Relaxed crystal structures

BiMg2Se3F (P-6m2), relaxed in r2SCAN+rVV10:
{"group": "P-6m2", "cell": {"a": 4.021, "c": 10.216}, "sites": [["Bi", "1a", 0, 0, 0], ["Mg", "2h", "1/3", "2/3", 0.3449], ["Se", "1b", 0, 0, 0.5], ["Se", "2i", "2/3", "1/3", 0.2007], ["F", "1c", "1/3", "2/3", 0]]}

BiMg2Se3F (P4/mmm), relaxed in r2SCAN+rVV10:
{"group": "P4/mmm", "cell": {"a": 4.185, "c": 9.144}, "sites": [["Mg", "2f", 0, 0.5, 0], ["F", "1c", 0.5, 0.5, 0], ["Se", "2g", 0, 0, 0.1814], ["Bi", "1b", 0, 0, 0.5], ["Se", "1d", 0.5, 0.5, 0.5]]}

BiMg2Se3F (C2/m), relaxed in r2SCAN+rVV10:
{"group": "C2/m", "cell": {"a": 7.042, "b": 3.876, "c": 22.08, "beta": 90.96}, "sites": [["Bi", "4i", 0.015, 0, 0.1405], ["Mg", "4i", 0.2717, 0, 0.5596], ["Mg", "4i", 0.3674, 0, 0.301], ["Se", "4i", 0.0322, 0, 0.3713], ["Se", "4i", 0.3045, 0, 0.7665], ["Se", "4i", 0.3407, 0, 0.0668], ["F", "4i", 0.3268, 0, 0.4735]]}

BiMg2Se3F (P21/m), relaxed in r2SCAN+rVV10:
{"group": "P2_1/m", "cell": {"a": 6.938, "b": 3.966, "c": 44.739, "beta": 90.05}, "sites": [["Mg", "2e", 0.2502, 0.25, 0.0218], ["Mg", "2e", 0.7501, 0.25, 0.031], ["F", "2e", 0.4874, 0.25, 0.0414], ["F", "2e", 0.7498, 0.25, 0.9867], ["F", "2e", 0.0131, 0.25, 0.0413], ["F", "2e", 0.2499, 0.25, 0.9774], ["Se", "2e", 0.7506, 0.25, 0.0995], ["Se", "2e", 0.2527, 0.75, 0.0978], ["Bi", "2e", 0.0864, 0.25, 0.134], ["Bi", "2e", 0.5795, 0.75, 0.1351], ["Se", "2e", 0.4167, 0.25, 0.1805], ["Se", "2e", 0.9171, 0.75, 0.1802], ["Mg", "2e", 0.7516, 0.25, 0.2133], ["Mg", "2e", 0.2481, 0.75, 0.2136], ["Se", "2e", 0.0839, 0.25, 0.2483], ["Se", "2e", 0.584, 0.75, 0.2481], ["Mg", "2e", 0.4185, 0.25, 0.2827], ["Mg", "2e", 0.9173, 0.75, 0.2828], ["Se", "2e", 0.7518, 0.25, 0.3174], ["Se", "2e", 0.2519, 0.75, 0.3173], ["Mg", "2e", 0.086, 0.25, 0.3521], ["Mg", "2e", 0.5856, 0.75, 0.3521], ["Se", "2e", 0.4193, 0.25, 0.3852], ["Se", "2e", 0.9193, 0.75, 0.3852], ["Bi", "2e", 0.7511, 0.25, 0.4309], ["Bi", "2e", 0.2511, 0.75, 0.431], ["Se", "2e", 0.0839, 0.25, 0.4672], ["Se", "2e", 0.5839, 0.75, 0.4672]]}

BiMg2Se3F (P21/m), relaxed in r2SCAN+rVV10:
{"group": "P2_1/m", "cell": {"a": 4.321, "b": 4.031, "c": 20.25, "beta": 97.85}, "sites": [["Mg", "2e", 0.0371, 0.25, 0.0598], ["F", "2e", 0.0224, 0.75, 0.0382], ["Se", "2e", 0.5802, 0.25, 0.1276], ["Mg", "2e", 0.6292, 0.75, 0.2052], ["Se", "2e", 0.1724, 0.75, 0.2724], ["Bi", "2e", 0.2483, 0.75, 0.4035], ["Se", "2e", 0.705, 0.25, 0.4274]]}

BiMg2Se3F (P-1), relaxed in r2SCAN+rVV10:
{"group": "P-1", "cell": {"a": 6.809, "b": 4.032, "c": 43.974, "alpha": 92.53, "beta": 92.42, "gamma": 90}, "sites": [["Mg", "1a", 0, 0, 0], ["Mg", "1d", 0.5, 0, 0], ["F", "2i", 0.2582, 0.1493, 0.0252], ["F", "2i", 0.7558, 0.1491, 0.025], ["F", "2i", 0.0077, 0.6562, 0.0293], ["F", "2i", 0.5075, 0.6309, 0.0271], ["Mg", "2i", 0.2645, 0.5583, 0.0531], ["Mg", "2i", 0.7648, 0.5504, 0.0531], ["Se", "2i", 0.0277, 0.3033, 0.0919], ["Se", "2i", 0.5281, 0.806, 0.0934], ["Mg", "2i", 0.3793, 0.3281, 0.1275], ["Mg", "2i", 0.8825, 0.8136, 0.1273], ["Se", "2i", 0.7238, 0.333, 0.1627], ["Se", "2i", 0.2224, 0.8432, 0.1627], ["Mg", "2i", 0.064, 0.3557, 0.1982], ["Mg", "2i", 0.5654, 0.8542, 0.198], ["Se", "2i", 0.4076, 0.3718, 0.2318], ["Se", "2i", 0.9076, 0.8707, 0.232], ["Bi", "2i", 0.758, 0.394, 0.2786], ["Bi", "2i", 0.2583, 0.8934, 0.2785], ["Se", "2i", 0.1041, 0.4116, 0.3155], ["Se", "2i", 0.6038, 0.9112, 0.3156], ["Se", "2i", 0.4606, 0.4435, 0.3824], ["Se", "2i", 0.9607, 0.9435, 0.3824], ["Bi", "2i", 0.8064, 0.4613, 0.4193], ["Bi", "2i", 0.3064, 0.9613, 0.4194], ["Se", "2i", 0.1571, 0.4837, 0.466], ["Se", "2i", 0.6571, 0.9837, 0.466], ["Mg", "1h", 0.5, 0.5, 0.5], ["Mg", "1b", 0, 0, 0.5]]}

BiMg2Se3F (P1), relaxed in r2SCAN+rVV10:
{"group": "P1", "cell": {"a": 6.761, "b": 4.036, "c": 55.478, "alpha": 90.72, "beta": 90.1, "gamma": 90.02}, "sites": [["Mg", "1a", 0.01, 0, 0], ["Mg", "1a", 0.5111, 0.0047, 0.0001], ["F", "1a", 0.2632, 0.1222, 0.0215], ["F", "1a", 0.7595, 0.1224, 0.0211], ["F", "1a", 0.0103, 0.6268, 0.0219], ["F", "1a", 0.5114, 0.5939, 0.0192], ["Mg", "1a", 0.2623, 0.5485, 0.0407], ["Mg", "1a", 0.7606, 0.5375, 0.0409], ["F", "1a", 0.2592, 0.8175, 0.9835], ["F", "1a", 0.7613, 0.8172, 0.983], ["F", "1a", 0.0112, 0.3045, 0.9738], ["F", "1a", 0.5098, 0.2954, 0.9727], ["Mg", "1a", 0.2598, 0.5269, 0.9561], ["Mg", "1a", 0.7577, 0.5296, 0.9554], ["F", "1a", 1.011, 0.6797, 0.9408], ["F", "1a", 0.506, 0.6882, 0.9408], ["Se", "1a", 0.0152, 0.2988, 0.0727], ["Se", "1a", 0.5148, 0.7939, 0.0724], ["Mg", "1a", 0.3564, 0.3073, 0.0996], ["Mg", "1a", 0.8593, 0.7962, 0.0995], ["Se", "1a", 0.69, 0.301, 0.1279], ["Se", "1a", 0.1908, 0.8115, 0.1281], ["Mg", "1a", 0.0232, 0.312, 0.1556], ["Mg", "1a", 0.5237, 0.8102, 0.1556], ["Se", "1a", 0.3573, 0.3165, 0.1829], ["Se", "1a", 0.8573, 0.8151, 0.1829], ["Bi", "1a", 0.6971, 0.3223, 0.2196], ["Bi", "1a", 0.1972, 0.8217, 0.2195], ["Se", "1a", 0.0341, 0.3273, 0.249], ["Se", "1a", 0.5341, 0.8268, 0.249], ["Se", "1a", 0.3754, 0.3361, 0.3021], ["Se", "1a", 0.8754, 0.8362, 0.3021], ["Bi", "1a", 0.7124, 0.3411, 0.3313], ["Bi", "1a", 0.2124, 0.8411, 0.3313], ["Se", "1a", 0.0522, 0.3474, 0.3687], ["Se", "1a", 0.5522, 0.8475, 0.3687], ["Mg", "1a", 0.387, 0.352, 0.3951], ["Mg", "1a", 0.887, 0.852, 0.3951], ["Se", "1a", 0.719, 0.357, 0.4236], ["Se", "1a", 0.219, 0.857, 0.4236], ["Mg", "1a", 0.0526, 0.3617, 0.4511], ["Mg", "1a", 0.5526, 0.8617, 0.4511], ["Se", "1a", 0.3846, 0.3666, 0.4796], ["Se", "1a", 0.8846, 0.8666, 0.4796], ["Mg", "1a", 0.7181, 0.3714, 0.5072], ["Mg", "1a", 0.2181, 0.8714, 0.5071], ["Se", "1a", 0.052, 0.3761, 0.5344], ["Se", "1a", 0.552, 0.8761, 0.5344], ["Bi", "1a", 0.3918, 0.3823, 0.5711], ["Bi", "1a", 0.8918, 0.8823, 0.5711], ["Se", "1a", 0.7288, 0.3874, 0.6005], ["Se", "1a", 0.2288, 0.8873, 0.6005], ["Se", "1a", 0.07, 0.3962, 0.6536], ["Se", "1a", 0.5701, 0.8965, 0.6536], ["Bi", "1a", 0.4071, 0.4014, 0.6829], ["Bi", "1a", 0.9071, 0.9014, 0.6829], ["Se", "1a", 0.7469, 0.4073, 0.7202], ["Se", "1a", 0.2469, 0.9081, 0.7202], ["Mg", "1a", 0.0817, 0.4125, 0.7466], ["Mg", "1a", 0.5817, 0.9119, 0.7466], ["Se", "1a", 0.4137, 0.4183, 0.7751], ["Se", "1a", 0.9139, 0.9161, 0.7752], ["Mg", "1a", 0.7473, 0.423, 0.8028], ["Mg", "1a", 0.2478, 0.9207, 0.8028], ["Se", "1a", 0.0808, 0.4206, 0.8301], ["Se", "1a", 0.5807, 0.9328, 0.83], ["Bi", "1a", 0.4228, 0.4335, 0.8667], ["Bi", "1a", 0.9243, 0.9307, 0.8669], ["Se", "1a", 0.7586, 0.4269, 0.8961], ["Se", "1a", 0.259, 0.9481, 0.8961]]}

BiMg2Se3F (P21/c), relaxed in r2SCAN+rVV10:
{"group": "P2_1/c", "cell": {"a": 22.031, "b": 3.957, "c": 6.923, "beta": 94.82}, "sites": [["Bi", "4e", 0.1412, 0.0009, 0.0391], ["Mg", "4e", 0.3023, 0.0004, 0.418], ["Mg", "4e", 0.4515, 0.7407, 0.361], ["Se", "4e", 0.0671, 0.0017, 0.352], ["Se", "4e", 0.2345, 0.0048, 0.7327], ["Se", "4e", 0.3719, 0.5157, 0.5918], ["F", "4e", 0.4922, 0.2361, 0.3726]]}

BiMg2Se3F (P2/c), no spin, relaxed in r2SCAN+rVV10:
{"group": "P2/c", "cell": {"a": 44.051, "b": 4.006, "c": 6.812, "beta": 91.72}, "sites": [["Mg", "2e", 0, -0.068, 0.25], ["F", "4g", 0.0273, 0.0189, 0.0158], ["F", "4g", 0.0288, 0.5323, 0.2596], ["Mg", "4g", 0.0546, 0.4142, 0.0223], ["Se", "4g", 0.0927, 0.2378, 0.3176], ["Mg", "4g", 0.1275, 0.2619, 0.6654], ["Se", "4g", 0.1628, 0.2463, 1.0048], ["Mg", "4g", 0.1981, 0.2515, 0.3441], ["Se", "4g", 0.2319, 0.2498, 0.6842], ["Bi", "4g", 0.2785, 0.2503, 0.0299], ["Se", "4g", 0.3155, 0.2499, 0.3721], ["Se", "4g", 0.3825, 0.25, 0.7219], ["Bi", "4g", 0.4194, 0.25, 0.0641], ["Se", "4g", 0.4661, 0.25, 0.4098], ["Mg", "2f", 0.5, 0.75, 0.25]]}

BiMg2Se3F (P21/c), relaxed in r2SCAN+rVV10:
{"group": "P2_1/c", "cell": {"a": 44.937, "b": 3.964, "c": 6.94, "beta": 90.09}, "sites": [["Mg", "4e", 0.0264, 0.2509, 0.5004], ["F", "4e", 0.9823, 0.2496, 0.4997], ["F", "4e", 0.0418, 0.2498, 0.2505], ["Se", "4e", 0.1001, 0.505, 0.5006], ["Bi", "4e", 0.136, 0.4972, 0.8319], ["Se", "4e", 0.1816, 0.5019, 0.1661], ["Mg", "4e", 0.2146, 0.4991, 0.4992], ["Se", "4e", 0.2492, 0.4999, 0.8334], ["Mg", "4e", 0.2836, 0.4999, 0.1676], ["Se", "4e", 0.318, 0.5001, 0.5017], ["Mg", "4e", 0.3526, 0.5, 0.8358], ["Se", "4e", 0.3856, 0.5, 0.1694], ["Bi", "4e", 0.4312, 0.5, 0.5011], ["Se", "4e", 0.4672, 0.5, 0.8339]]}

BiMg2Se3F (Pc), relaxed in r2SCAN+rVV10:
{"group": "Pc", "cell": {"a": 44.998, "b": 3.959, "c": 6.932, "beta": 90.08}, "sites": [["Mg", "2a", 0.0264, 0.0008, 0.5], ["F", "2a", 0.9824, -0.0004, 0.4996], ["F", "2a", 0.0418, -0.0003, 0.2502], ["Mg", "2a", 0.9736, 0.4991, 0.4995], ["F", "2a", 0.0177, 0.5004, 0.5], ["F", "2a", 0.9582, 0.5002, 0.7494], ["Se", "2a", 0.1001, 0.2537, 0.4998], ["Bi", "2a", 0.1362, 0.2486, 0.8311], ["Se", "2a", 0.1807, 0.2507, 0.1648], ["Bi", "2a", 0.2251, 0.2511, 0.4964], ["Se", "2a", 0.2614, 0.2491, 0.8294], ["Se", "2a", 0.3266, 0.2511, 0.1615], ["Bi", "2a", 0.3626, 0.2489, 0.4942], ["Se", "2a", 0.4082, 0.2504, 0.826], ["Mg", "2a", 0.4411, 0.2499, 0.1596], ["Se", "2a", 0.4757, 0.25, 0.4937], ["Mg", "2a", 0.5101, 0.25, 0.8278], ["Se", "2a", 0.5445, 0.25, 0.1619], ["Mg", "2a", 0.5789, 0.25, 0.496], ["Se", "2a", 0.6133, 0.25, 0.8302], ["Mg", "2a", 0.6477, 0.25, 0.1643], ["Se", "2a", 0.6821, 0.2499, 0.4984], ["Mg", "2a", 0.7165, 0.2501, 0.8326], ["Se", "2a", 0.7509, 0.2501, 0.1667], ["Mg", "2a", 0.7855, 0.2509, 0.501], ["Se", "2a", 0.8184, 0.2481, 0.834], ["Bi", "2a", 0.864, 0.2529, 0.1682], ["Se", "2a", 0.8999, 0.2448, 0.4995]]}

BiMg2Se3F (R-3), relaxed in r2SCAN+rVV10:
{"group": "R-3", "cell": {"a": 6.917, "c": 65.87}, "sites": [["Bi", "6c", 0, 0, 0.0465], ["Bi", "6c", 0, 0, 0.2863], ["Bi", "6c", 0, 0, 0.3806], ["Mg", "18f", 0.0062, 0.3476, 0.1006], ["Mg", "18f", 0.019, 0.2963, 0.853], ["Se", "6c", 0, 0, 0.1195], ["Se", "6c", 0, 0, 0.2071], ["Se", "6c", 0, 0, 0.4603], ["Se", "18f", 0.0004, 0.3325, 0.0224], ["Se", "18f", 0.001, 0.3374, 0.9221], ["F", "18f", 0.0281, 0.2504, 0.16]]}
